Relaxed structures from a DFT study of interstitial H near the interface of SiO2 on Si(111)

They can include metastable forms and reference structures, such as a clean host or a free molecule. Learned potentials proposed many of the starting structures, and made any amorphous part.

A periodic cell (H13O170Si364, net moment 1 μB), relaxed in HSE06:
547
Lattice="11.5491 13.3358 0 -11.5491 13.3358 0 -0.2515 0.7446 30.4363" pbc="T T T"
Si 5.35 10.52 0.341
Si -1.994 3.618 0.561
Si -1.98 16.924 0.563
Si -0.111 0.27 0.71
Si 1.968 3.442 0.747
Si 0.035 6.898 0.735
Si 3.771 6.914 0.733
Si -5.928 10.335 0.708
Si -1.948 10.26 0.688
Si 1.852 10.259 0.735
Si -3.931 13.543 0.659
Si 7.628 13.547 0.651
Si -0.084 13.603 0.7
Si 0.041 20.255 0.747
Si 3.765 20.262 0.746
Si -1.949 23.569 0.737
Si -7.761 13.717 0.8
Si 3.789 13.749 0.794
Si 1.957 16.799 0.767
Si -5.862 16.922 0.842
Si 5.686 16.933 0.843
Si 1.878 23.608 0.75
Si -3.924 6.853 0.86
Si -3.906 20.143 0.916
Si -0.079 2.499 1.446
Si -3.943 9.167 1.361
Si 1.874 12.508 1.44
Si -3.884 15.795 1.414
Si 7.664 15.8 1.409
Si 1.907 5.713 1.486
Si -1.928 5.8 1.486
Si -7.772 9.146 1.536
Si -0.051 9.129 1.509
Si 3.797 9.151 1.466
Si -9.691 12.517 1.45
Si -5.862 12.522 1.52
Si -1.994 12.474 1.478
Si 5.691 12.529 1.475
Si 9.544 12.461 1.492
Si -0.069 15.821 1.458
Si -1.899 19.103 1.488
Si 1.902 19.063 1.498
Si -0.024 22.477 1.528
Si -5.881 19.134 1.608
Si 5.674 19.151 1.594
Si -3.758 22.367 1.616
Si -7.718 15.829 1.764
Si 3.825 15.85 1.773
Si -0.067 2.488 3.824
Si -1.954 5.794 3.841
Si 1.883 5.768 3.849
Si -3.917 9.154 3.761
Si 3.814 9.152 3.825
Si -9.693 12.493 3.823
Si -1.99 12.476 3.833
Si 1.862 12.489 3.812
Si 5.705 12.463 3.835
Si 9.557 12.471 3.847
Si -3.889 15.8 3.8
Si -0.064 15.817 3.833
Si 7.658 15.798 3.794
Si -7.758 9.144 3.879
Si -0.057 9.131 3.853
Si 7.674 9.119 3.925
Si -5.846 12.493 3.871
Si -5.855 19.143 3.935
Si -1.944 19.123 3.85
Si 1.882 19.106 3.861
Si 5.695 19.152 3.923
Si -0.054 22.473 3.875
Si -7.748 15.815 4.053
Si 3.805 15.815 4.058
Si -3.897 4.689 4.603
Si -0.048 4.691 4.65
Si -2 8.032 4.601
Si 1.886 8.015 4.593
Si -5.818 8.053 4.641
Si -7.776 11.378 4.64
Si -3.914 11.359 4.609
Si -0.058 11.367 4.608
Si 3.776 11.37 4.625
Si 7.637 11.361 4.637
Si -1.98 14.696 4.622
Si 9.569 14.698 4.619
Si -3.892 18.024 4.611
Si 1.871 21.344 4.63
Si -0.059 24.706 4.627
Si 3.784 4.711 4.737
Si 5.718 8.04 4.664
Si -9.714 14.694 4.667
Si -5.793 14.697 4.682
Si 1.841 14.687 4.667
Si 5.759 14.675 4.66
Si -0.043 18.019 4.661
Si 3.791 18.05 4.736
Si -1.953 21.339 4.678
Si -3.9 4.699 6.961
Si -0.055 4.698 6.997
Si -5.823 8.048 6.995
Si -1.995 8.032 6.97
Si 1.874 8.023 6.953
Si 5.715 8.041 7.012
Si -7.771 11.373 6.999
Si -3.909 11.357 6.97
Si -0.066 11.366 6.966
Si 3.783 11.367 6.988
Si 7.64 11.362 6.991
Si -9.709 14.691 7.022
Si -5.812 14.693 7.023
Si -1.986 14.698 6.981
Si 1.845 14.685 7.021
Si 5.739 14.683 7.008
Si 9.562 14.699 6.979
Si -3.897 18.035 6.969
Si -0.05 18.028 7.009
Si -1.966 21.35 7.029
Si 1.87 21.355 6.982
Si -0.066 24.704 6.981
Si 3.786 4.707 7.06
Si 3.791 18.044 7.059
Si 1.851 10.243 7.745
Si -0.083 0.243 7.796
Si -1.986 3.589 7.754
Si 1.856 3.584 7.795
Si -3.91 6.92 7.774
Si -0.055 6.931 7.75
Si 3.788 6.934 7.792
Si -5.836 10.268 7.775
Si -1.984 10.254 7.764
Si 5.712 10.265 7.782
Si -7.761 13.596 7.788
Si -3.896 13.571 7.777
Si -0.081 13.574 7.79
Si 3.792 13.588 7.783
Si 7.654 13.575 7.786
Si -5.814 16.926 7.768
Si -1.984 16.922 7.761
Si 1.864 16.913 7.795
Si 5.737 16.918 7.759
Si -0.038 20.248 7.798
Si -3.911 20.253 7.784
Si 3.8 20.273 7.785
Si -1.981 23.588 7.779
Si 1.85 23.58 7.759
Si -1.99 3.595 10.101
Si 1.856 3.59 10.139
Si -3.917 6.926 10.137
Si -0.052 6.931 10.111
Si 3.785 6.926 10.133
Si 1.839 10.237 10.099
Si -5.838 10.267 10.13
Si -1.986 10.26 10.13
Si 5.71 10.265 10.137
Si -3.91 13.573 10.125
Si -0.09 13.575 10.145
Si 3.786 13.592 10.149
Si 7.638 13.576 10.132
Si 11.458 13.578 10.15
Si -5.811 16.928 10.11
Si -1.989 16.932 10.107
Si 1.861 16.921 10.139
Si 5.74 16.923 10.104
Si -3.92 20.262 10.145
Si -0.042 20.258 10.146
Si 3.793 20.264 10.128
Si -1.985 23.597 10.141
Si 1.838 23.574 10.111
Si -7.766 13.598 10.151
Si -0.082 2.479 10.889
Si -1.974 5.821 10.879
Si 1.867 5.813 10.918
Si -0.078 9.137 10.941
Si -7.773 9.153 10.882
Si -3.909 9.158 10.913
Si 3.772 9.152 10.882
Si -9.702 12.456 10.883
Si -5.836 12.482 10.931
Si 1.847 12.453 10.881
Si 5.714 12.48 10.939
Si -7.742 15.847 10.889
Si -3.895 15.797 10.887
Si -0.079 15.812 10.886
Si 3.811 15.842 10.888
Si 7.655 15.799 10.891
Si -5.85 19.137 10.917
Si 1.882 19.142 10.925
Si 5.704 19.134 10.911
Si -1.978 19.159 10.89
Si -3.908 22.494 10.92
Si -2.013 12.471 10.96
Si 9.535 12.474 10.966
Si -0.078 22.472 10.953
Si -0.08 2.484 13.228
Si -1.964 5.824 13.223
Si 3.761 9.151 13.219
Si -9.715 12.443 13.225
Si 1.831 12.439 13.225
Si -3.886 15.796 13.232
Si -0.078 15.818 13.225
Si 7.665 15.795 13.236
Si -7.731 15.878 13.233
Si 3.821 15.874 13.233
Si -1.97 19.169 13.232
Si 3.764 22.487 13.218
Si 1.875 5.816 13.277
Si -0.098 9.128 13.317
Si -3.911 9.164 13.272
Si -5.846 12.488 13.293
Si -2.044 12.482 13.331
Si 5.704 12.485 13.302
Si 9.504 12.486 13.335
Si -5.861 19.129 13.273
Si 1.884 19.147 13.279
Si 5.69 19.126 13.269
Si -3.909 22.501 13.28
Si -0.098 22.466 13.327
Si -9.659 14.706 13.835
Si 1.891 14.703 13.834
Si -3.883 4.693 13.933
Si -5.852 8.04 13.942
Si 5.696 8.043 13.945
Si -3.885 18.029 13.934
Si -0.053 4.699 14.023
Si -7.78 11.357 14.021
Si 3.766 11.354 14.024
Si -5.832 14.739 14.017
Si 5.72 14.737 14.022
Si -0.056 18.039 14.008
Si -2.036 8.004 14.115
Si 1.867 8.035 14.055
Si -0.117 11.367 14.064
Si -1.974 14.72 14.104
Si 9.577 14.722 14.114
Si -2.036 21.349 14.137
Si 1.869 21.368 14.05
Si -0.115 24.709 14.059
Si -3.963 11.355 14.173
Si 7.59 11.354 14.182
Si -7.78 18.064 14.182
Si 3.774 18.059 14.185
Si -9.621 14.686 16.116
Si 1.926 14.682 16.115
Si -3.865 17.998 16.246
Si 7.681 17.993 16.246
Si -5.865 8.041 16.257
Si 5.686 8.044 16.259
Si -0.036 18.057 16.348
Si -0.025 4.711 16.369
Si 1.872 8.042 16.409
Si -7.819 11.347 16.365
Si 3.726 11.342 16.369
Si -0.186 11.359 16.421
Si 5.712 14.749 16.364
Si -5.841 14.754 16.358
Si 1.873 21.374 16.401
Si -0.177 24.709 16.411
Si -2.083 7.936 16.503
Si -1.948 14.747 16.49
Si 9.606 14.747 16.503
Si -2.079 21.291 16.534
Si -4.02 11.34 16.586
Si 7.539 11.337 16.597
Si -7.784 18.077 16.624
Si 3.762 18.071 16.627
Si -7.753 13.587 17.023
Si 0.063 13.623 17.044
Si 3.797 13.582 17.02
Si 1.816 3.454 17.147
Si 1.754 10.278 17.109
Si -11.476 13.63 17.06
Si 1.792 16.798 17.127
Si 1.758 23.614 17.083
Si -1.94 3.682 17.231
Si -4.111 6.788 17.151
Si -0.047 6.928 17.162
Si 7.612 13.647 17.161
Si -3.942 13.653 17.154
Si -5.758 16.985 17.153
Si -1.939 17.017 17.224
Si 5.789 16.98 17.157
Si -4.107 20.13 17.156
Si -0.045 20.264 17.166
Si 3.848 7.059 17.304
Si -6.001 10.156 17.265
Si -2.087 10.156 17.263
Si 5.552 10.159 17.267
Si 3.845 20.391 17.302
Si -2.059 23.521 17.293
H -7.808 13.626 18.502
H 3.75 13.607 18.498
O -10.993 13.799 18.637
O 0.539 13.801 18.622
O 1.538 2.994 18.725
O -4.652 6.471 18.702
O 1.632 10.317 18.741
O 1.443 16.367 18.697
O -4.651 19.807 18.703
O 1.632 23.648 18.712
O -4.12 13.892 18.776
O 7.436 13.869 18.784
O -5.429 17.223 18.762
O 6.122 17.222 18.764
O -1.831 3.918 18.868
O 4.136 7.452 18.905
O -6.311 9.851 18.878
O -2.08 9.909 18.902
O 5.242 9.856 18.879
O -1.826 17.247 18.861
O 4.13 20.785 18.904
O -1.983 23.356 18.942
Si 0.161 6.82 19.492
Si -10.342 14.972 19.545
Si 1.176 14.993 19.513
Si 0.166 20.159 19.497
Si -4.998 18.515 19.648
Si 6.546 18.517 19.651
Si -7.023 8.735 19.846
Si 4.543 8.735 19.849
H 1.197 5.83 19.866
H 1.218 19.19 19.879
O -1.301 6.279 20.033
O -3.612 11.68 20.027
O -1.289 19.6 20.038
O 0.612 8.275 20.102
O 7.97 11.703 20.121
Si -3.534 13.284 20.135
O 0.59 21.628 20.096
Si 1.6 22.905 20.135
Si -2.039 4.832 20.2
Si 1.614 9.557 20.159
Si 8.028 13.311 20.16
O 2.568 14.523 20.182
Si -2.032 18.155 20.198
Si -2.702 10.38 20.313
O -2.018 13.773 20.339
O 9.543 13.81 20.348
O -9.005 14.437 20.277
O -3.623 18.249 20.447
Si -2.641 23.748 20.363
O -3.629 4.919 20.455
O 3.147 9.201 20.518
O 3.127 22.538 20.504
O 0.135 1.914 20.713
O 0.13 15.214 20.717
O -6.237 18.714 20.685
O 5.304 18.713 20.684
O -3.604 9.264 21.04
O -3.545 22.57 20.988
O -6.044 8.507 21.138
O 5.545 8.501 21.123
O 1.103 23.993 21.207
O 1.102 10.614 21.259
O -1.519 10.734 21.318
O -4.367 13.786 21.386
O 7.197 13.881 21.385
Si -0.915 14.207 21.426
Si 10.646 14.244 21.434
O -1.505 24.071 21.442
O -1.429 4.165 21.517
O 4.755 14.771 21.54
O -1.433 17.477 21.514
O -6.788 14.727 21.567
Si 3.157 14.872 21.634
Si -8.384 14.805 21.713
O -0.171 12.873 21.936
O -0.152 26.248 21.939
Si -4.863 9.174 22.05
Si 6.754 9.153 22.01
Si -0.172 11.261 21.989
Si -0.12 24.637 22.017
O -8.83 16.302 22.147
O 2.711 16.367 22.082
Si -6.353 18.849 22.294
Si 5.181 18.852 22.294
Si -5.509 14.223 22.396
Si 6.015 14.238 22.381
O 1.406 6.843 22.604
O -5.272 10.631 22.624
O 6.392 10.625 22.573
O -1.537 15.096 22.634
O 10.032 15.129 22.65
O 1.395 20.227 22.599
O -4.918 6.096 22.683
O 2.566 13.835 22.732
O -4.9 19.417 22.685
O 3.955 6.45 22.782
O 3.937 19.787 22.779
Si -1.12 3.361 22.865
O -8.916 13.787 22.864
Si -1.133 16.66 22.857
H 0.619 7.241 22.975
H 0.623 20.65 22.974
O -6.43 17.448 23.096
O 5.111 17.45 23.098
O 0.422 3.473 23.23
O 5.578 12.959 23.228
O 0.41 16.76 23.224
O -5.947 13.005 23.329
O -4.913 15.37 23.348
O -4.443 8.41 23.435
O 6.56 15.333 23.417
O -4.374 21.73 23.397
Si 1.98 3.405 23.525
O -0.188 10.764 23.515
Si 1.976 16.754 23.481
O 0.022 24.18 23.543
Si 2.562 6.354 23.627
Si 2.54 19.709 23.62
Si 6.027 11.551 23.835
Si -5.522 11.576 23.906
Si -4.523 6.902 24.007
Si -4.481 20.234 23.995
O -1.863 4.023 24.12
O 2.452 4.818 24.079
Si -5.545 16.605 24.147
O -1.88 17.311 24.117
O 2.402 18.172 24.055
Si 5.979 16.619 24.173
Si 2.235 14.066 24.305
Si -9.303 14.055 24.422
O -3.129 6.333 24.632
O 2.207 10.901 24.619
O 4.754 10.984 24.639
O 0.722 13.644 24.626
O 2.364 15.645 24.591
O -3.094 19.648 24.618
O -10.816 13.597 24.695
O -9.241 15.645 24.665
O -6.758 11.08 24.813
O -4.339 17.405 24.838
O 7.223 17.398 24.813
Si 0.653 10.562 24.864
O -4.227 11.735 24.878
O 7.227 11.746 24.913
H -1.701 13.111 24.907
H 9.822 13.137 24.875
O 2.375 7.15 25.035
O 2.349 20.491 25.036
Si 0.691 23.933 24.977
O 2.267 24.247 25.011
Si -2.907 4.768 25.067
Si -2.899 18.085 25.068
O -5.697 20.033 25.06
O 5.803 19.984 25.057
O 3.297 13.221 25.17
O 0.583 9.02 25.286
Si 3.448 11.621 25.332
O -6.514 16.126 25.347
O 0.567 22.37 25.305
O -8.26 13.275 25.374
O 5.021 16.218 25.407
Si -8.02 11.694 25.612
Si -0.425 13.073 25.616
Si -0.48 26.411 25.633
O 0.045 11.554 25.983
O -0.075 24.883 26.034
Si 1.455 7.938 26.103
Si 1.446 21.287 26.114
Si -4.02 11.977 26.468
Si 7.388 12.02 26.504
O -2.442 4.661 26.613
O -2.432 17.979 26.614
Si -5.816 19.629 26.627
Si 5.731 19.649 26.643
O 7.435 13.598 26.829
O -2.611 11.318 26.924
O 3.522 11.353 26.915
O -4.066 13.544 26.85
Si -6.5 16.57 26.902
O 0.318 7.134 26.955
O 8.78 11.345 26.986
O -0.533 13.944 26.958
O 10.928 13.964 26.961
Si 5.086 16.643 26.962
O -5.898 18.065 26.974
O 5.805 18.092 27.047
O 0.306 20.506 26.984
O 4.426 6.958 27.249
O -4.523 7.087 27.17
O 2.426 8.592 27.219
O -7.783 11.485 27.201
O -4.457 20.212 27.225
O 2.444 21.935 27.214
O -5.187 11.245 27.278
O 6.141 11.413 27.319
O 4.353 20.17 27.264
O -7.957 16.581 27.567
O 3.63 16.719 27.626
O -5.619 15.511 27.732
O -0.615 3.143 27.815
O -0.922 9.382 27.793
O 5.907 15.535 27.787
O -3.048 15.734 27.786
O 8.479 15.766 27.792
O -0.599 16.47 27.793
O -1.004 22.738 27.791
Si -2.123 3.717 27.891
Si 4.717 10.993 27.926
O 1.595 15.13 27.936
Si -2.109 17.029 27.887
Si -6.538 10.851 28.023
Si -4.251 14.702 27.961
Si 7.282 14.728 27.969
Si 0.001 14.988 28.048
O -10.007 15.06 27.973
Si 3.742 21.433 28.038
Si -0.057 1.642 28.065
O -2.091 7.066 28.101
Si -0.651 7.796 28.078
Si 3.733 8.148 28.059
O -6.69 9.25 28.05
Si -2.231 10.288 28.109
Si -0.662 21.171 28.108
Si -2.35 23.598 28.105
O 4.739 9.397 28.18
O -2.075 20.396 28.202
O -3.571 22.538 28.156
Si -3.581 7.652 28.313
O -3.472 9.261 28.292
Si -3.591 20.937 28.333
Si -8.87 15.93 28.712
Si 2.696 16.008 28.72
O -2.317 4.429 29.338
O 4.419 11.732 29.332
O -2.308 17.73 29.34
O 7.334 14.091 29.449
O -0.502 1.067 29.507
O 0.004 7.623 29.537
O 3.38 7.617 29.531
O -2.048 11.109 29.482
O -6.466 11.364 29.542
O -4.238 14.098 29.456
O -0.429 14.416 29.495
O 3.384 21.013 29.542
O -2.201 24.342 29.526
O 2.003 3.79 29.594
O -8.028 14.89 29.635
O 3.525 14.96 29.642
O 1.977 17.173 29.607
O 0.034 21.044 29.553
O -4.267 7.229 29.694
H 1.568 10.965 29.682
O -4.288 20.627 29.736
H 1.625 24.302 29.696
H -6.269 17.691 29.797
H 5.274 17.698 29.801
H 6.342 10.564 30.325
